Relaxed crystal structures

Sc5Zr4N10 (P-1), relaxed in r2SCAN:
{"group": "P-1", "cell": {"a": 5.532, "b": 5.556, "c": 9.07, "alpha": 114.22, "beta": 65.85, "gamma": 99.62}, "sites": [["Sc", "1b", 0, 0, 0.5], ["Sc", "2i", 0.1894, 0.3967, 0.3006], ["Sc", "2i", 0.6069, 0.1996, 0.3957], ["Zr", "2i", 0.4029, 0.8125, 0.1004], ["Zr", "2i", 0.8035, 0.6018, 0.1982], ["N", "2i", 0.2072, 0.4271, 0.0509], ["N", "2i", 0.5723, 0.2131, 0.1567], ["N", "2i", 0.0003, -0.0047, 0.2624], ["N", "2i", 0.4071, 0.8025, 0.3468], ["N", "2i", 0.799, 0.5948, 0.4455]]}

ScTiN2 (R-3m), relaxed in PBEsol:
{"group": "R-3m", "cell": {"a": 3.047, "c": 15.051}, "sites": [["Sc", "3a", 0, 0, 0], ["Ti", "3b", 0, 0, 0.5], ["N", "6c", 0, 0, 0.2454]]}
